Relaxed surfaces of LuMn6AlGe5 (P-6m2)

Miller indices refer to the conventional cell with roughly a = 5.2 Å, c = 8.2 Å. A slab's termination, or an adsorbate's site, needn't be the most stable one. Unless it was free, the lattice is the bulk crystal's, which may come from another functional.

A (0001) slab (4 Al, 20 Ge, 4 Lu and 24 Mn atoms), relaxed in r2SCAN with the first 20 atoms held:
52
Lattice="5.239 0 0 0 9.0622 0 0 0 30.4179" pbc="T T F"
Mn 2.619 0.013 13.831
Mn 1.315 2.267 13.802
Mn 3.924 2.267 13.802
Mn 0 4.544 13.831
Mn 1.304 6.798 13.802
Mn 3.935 6.798 13.802
Ge 2.619 4.48 14.569
Ge 0 9.011 14.569
Ge 2.619 1.563 15.849
Ge 0 2.996 15.849
Ge 0 6.094 15.849
Ge 2.619 7.527 15.849
Ge 2.619 4.48 17.13
Ge 0 9.011 17.13
Mn 2.619 0.013 17.867
Mn 1.315 2.267 17.897
Mn 3.924 2.267 17.897
Mn 0 4.544 17.867
Mn 1.304 6.798 17.897
Mn 3.935 6.798 17.897
Ge 2.619 1.507 7.391
Ge 0 6.039 7.391
Ge 0 3.146 7.512
Ge 2.619 7.677 7.512
Ge 2.619 4.51 9.02
Ge 0 9.041 9.02
Mn 2.619 0.042 9.624
Mn 1.315 2.267 9.569
Mn 3.924 2.267 9.569
Mn 0 4.573 9.624
Mn 1.305 6.798 9.569
Mn 3.934 6.798 9.569
Ge 2.619 1.537 11.726
Al 0 3.025 11.724
Ge 0 6.068 11.726
Al 2.619 7.556 11.724
Lu 2.619 4.516 11.817
Lu 0 9.047 11.817
Lu 2.619 4.523 19.913
Lu 0 9.054 19.913
Ge 2.619 1.519 19.95
Al 0 3.034 19.952
Ge 0 6.05 19.95
Al 2.619 7.566 19.952
Mn 2.619 0.022 22.143
Mn 1.29 2.251 22.141
Mn 3.949 2.251 22.141
Mn 0 4.553 22.143
Mn 1.33 6.782 22.141
Mn 3.909 6.782 22.141
Ge 2.619 4.527 22.814
Ge 0 9.058 22.814

A (0001) slab (4 Al, 20 Ge, 4 Lu and 24 Mn atoms), relaxed in r2SCAN:
52
Lattice="5.239 0 0 0 9.0622 0 0 0 31.6984" pbc="T T F"
Ge 0 6.75 7.434
Ge 2.619 7.685 7.546
Ge 0 8.944 8.882
Ge 2.619 4.435 8.955
Mn 0 4.532 9.363
Mn 1.296 2.204 9.548
Mn 3.943 2.204 9.548
Mn 2.619 0.005 9.629
Mn 1.328 6.711 9.684
Mn 3.911 6.711 9.684
Ge 2.619 1.495 11.723
Al 0 3.031 11.701
Lu 2.619 4.517 11.82
Ge 0 6.008 11.759
Al 2.619 7.548 11.771
Lu 0 9.026 11.756
Mn 1.314 2.253 13.775
Mn 3.925 2.253 13.775
Mn 0 4.521 13.815
Mn 1.306 6.785 13.815
Mn 3.933 6.785 13.815
Mn 2.619 9.058 13.84
Ge 2.619 4.459 14.599
Ge 0 8.999 14.567
Ge 2.619 1.553 15.839
Ge 0 2.981 15.831
Ge 0 6.08 15.859
Ge 2.619 7.51 15.868
Ge 2.619 4.464 17.13
Ge 0 8.987 17.1
Mn 1.313 2.249 17.883
Mn 3.926 2.249 17.883
Mn 0 4.523 17.861
Mn 1.306 6.78 17.923
Mn 3.933 6.78 17.923
Mn 2.619 9.049 17.883
Ge 2.619 1.472 19.94
Al 0 3.011 19.928
Lu 2.619 4.488 19.94
Lu 0 9.042 19.878
Ge 0 6.023 19.975
Al 2.619 7.557 19.996
Mn 1.291 2.176 22.015
Mn 3.948 2.176 22.015
Mn 0 4.531 22.068
Mn 1.323 6.732 22.152
Mn 3.916 6.732 22.152
Mn 2.619 9.059 22.331
Ge 0 8.964 22.744
Ge 2.619 4.41 22.814
Ge 0 3.153 24.153
Ge 2.619 2.215 24.265

A (10-10) slab (4 Al, 20 Ge, 4 Lu and 24 Mn atoms), relaxed in r2SCAN with the first 26 atoms held:
52
Lattice="5.239 0 0 0 8.2292 0 0 0 31.8493" pbc="T T F"
Lu 2.619 0 12.163
Mn 0 2.097 12.151
Ge 2.619 2.834 12.215
Ge 2.619 5.395 12.215
Mn 0 6.133 12.151
Al 0 0 13.649
Ge 0 4.115 13.699
Mn 1.315 2.067 14.428
Mn 3.924 2.067 14.428
Mn 1.315 6.162 14.428
Mn 3.924 6.162 14.428
Ge 2.619 4.115 15.132
Ge 2.619 0 15.167
Lu 0 0 16.694
Mn 2.619 2.097 16.682
Ge 0 2.834 16.746
Ge 0 5.395 16.746
Mn 2.619 6.133 16.682
Al 2.619 0 18.18
Ge 2.619 4.115 18.231
Mn 1.304 2.067 18.96
Mn 3.935 2.067 18.96
Mn 1.304 6.162 18.96
Mn 3.935 6.162 18.96
Ge 0 0 19.698
Ge 0 4.115 19.663
Mn 2.619 2.057 7.537
Mn 2.619 6.173 7.537
Lu 0 0 7.675
Ge 0 2.809 7.691
Ge 0 5.42 7.691
Al 2.619 0 9.101
Ge 2.619 4.115 9.186
Mn 1.315 2.064 9.927
Mn 3.924 2.064 9.927
Mn 1.315 6.165 9.927
Mn 3.924 6.165 9.927
Ge 0 4.115 10.52
Ge 0 0 10.632
Lu 2.619 0 21.183
Mn 0 2.125 21.238
Mn 0 6.104 21.238
Ge 2.619 2.851 21.257
Ge 2.619 5.378 21.257
Al 0 0 22.842
Ge 0 4.115 22.981
Mn 1.366 2.064 23.51
Mn 3.873 2.064 23.51
Mn 1.366 6.166 23.51
Mn 3.873 6.166 23.51
Ge 2.619 0 24.163
Ge 2.619 4.115 24.204

A (10-11) slab (6 Al, 30 Ge, 6 Lu and 36 Mn atoms), relaxed in r2SCAN with the first 26 atoms held:
78
Lattice="9.7553 0 0 2.8135 10.0824 0 0 0 25.9204" pbc="T T F"
Al 4.128 1.533 11.603
Ge 1.738 4.984 11.592
Al 5.535 6.575 11.603
Ge 3.144 10.025 11.592
Mn 1.678 2.234 11.944
Mn 6.578 2.233 11.945
Mn 3.085 7.275 11.944
Mn 7.985 7.275 11.945
Mn 7.304 4.734 11.958
Mn 8.711 9.776 11.958
Ge 9.006 2.866 12.253
Ge 10.413 7.908 12.253
Lu 4.128 4.27 12.937
Lu 5.535 9.311 12.937
Ge 7.599 0.61 13.611
Ge 9.006 5.651 13.611
Mn 5.166 1.261 13.939
Mn 10.033 1.269 13.922
Mn 10.708 3.784 13.906
Mn 6.572 6.302 13.939
Mn 11.44 6.311 13.922
Mn 12.115 8.826 13.906
Ge 2.722 1.929 14.254
Ge 6.519 3.649 14.328
Ge 4.128 6.97 14.254
Ge 7.926 8.691 14.328
Al 7.029 3.503 7.455
Al 8.436 8.544 7.455
Ge 3.167 2.037 7.686
Mn 4.578 4.259 7.721
Ge 4.574 7.078 7.686
Mn 5.985 9.301 7.721
Mn 9.363 4.318 7.936
Mn 10.77 9.36 7.936
Mn 8.731 1.593 7.953
Ge 2.119 4.636 8.044
Mn 10.138 6.634 7.953
Ge 3.526 9.678 8.044
Lu 5.633 1.214 8.875
Lu 7.04 6.255 8.875
Ge 0.769 2.601 9.536
Ge 2.175 7.642 9.536
Mn 2.351 0.69 9.855
Mn 3.758 5.732 9.855
Mn 8.021 3.209 9.962
Mn 3.155 3.267 10.014
Mn 9.428 8.25 9.962
Mn 4.562 8.308 10.014
Ge 5.58 3.905 10.256
Ge 6.987 8.946 10.256
Ge 7.912 0.559 10.42
Ge 9.319 5.6 10.42
Ge 8.723 3.048 15.487
Ge 10.13 8.089 15.487
Al 2.65 4.636 15.646
Al 4.057 9.677 15.646
Mn 3.702 0.265 15.88
Mn 8.557 0.335 15.866
Mn 5.108 5.306 15.88
Mn 9.964 5.376 15.866
Mn 4.46 2.79 15.986
Mn 5.867 7.831 15.986
Ge 6.071 0.909 16.347
Ge 7.478 5.95 16.347
Lu 1.205 2.337 17.071
Lu 2.612 7.378 17.071
Ge 6.179 3.815 17.684
Ge 7.586 8.856 17.684
Mn 7.891 1.836 17.856
Mn 8.665 4.332 17.933
Mn 9.298 6.877 17.856
Mn 10.072 9.373 17.933
Mn 3.734 4.343 18.141
Mn 5.141 9.384 18.141
Ge 9.668 0.004 18.219
Ge 3.745 1.524 18.17
Ge 11.075 5.045 18.219
Ge 5.151 6.565 18.17

A (11-20) slab (4 Al, 20 Ge, 4 Lu and 24 Mn atoms), relaxed in r2SCAN:
52
Lattice="8.2292 0 0 0 9.0622 0 0 0 25.7285" pbc="T T F"
Mn 2.093 7.091 7.612
Mn 6.136 7.091 7.612
Al 0 5.959 8.676
Ge 0 3.025 8.833
Ge 4.115 6.033 8.787
Mn 2.11 4.457 8.86
Mn 6.119 4.457 8.86
Ge 2.849 0.017 8.985
Ge 5.381 0.017 8.985
Lu 0 9.052 8.957
Ge 4.115 2.898 9.053
Mn 2.004 2.194 10.088
Mn 6.225 2.194 10.088
Mn 2.024 6.734 10.249
Mn 6.205 6.734 10.249
Lu 0 4.548 11.45
Al 0 1.467 11.539
Ge 4.115 1.557 11.509
Ge 4.115 7.475 11.486
Mn 2.107 9.035 11.531
Mn 6.122 9.035 11.531
Ge 2.83 4.585 11.601
Ge 5.399 4.585 11.601
Ge 0 7.554 11.619
Mn 2.084 2.274 12.839
Mn 6.145 2.274 12.839
Mn 2.084 6.805 12.889
Mn 6.145 6.805 12.889
Ge 2.83 0.054 14.127
Ge 5.399 0.054 14.127
Ge 0 3.023 14.109
Ge 4.115 2.944 14.242
Mn 2.107 4.504 14.197
Mn 6.123 4.504 14.197
Al 0 5.998 14.189
Ge 4.115 6.088 14.22
Lu 0 0.017 14.278
Mn 2.024 2.203 15.48
Mn 6.205 2.203 15.48
Mn 2.004 6.725 15.64
Mn 6.225 6.725 15.64
Ge 2.849 4.547 16.743
Ge 5.381 4.547 16.743
Ge 4.115 7.428 16.676
Lu 0 4.521 16.771
Ge 4.115 1.503 16.942
Ge 0 7.557 16.895
Mn 2.11 8.988 16.869
Mn 6.119 8.988 16.869
Al 0 1.427 17.052
Mn 2.092 2.559 18.117
Mn 6.137 2.559 18.117
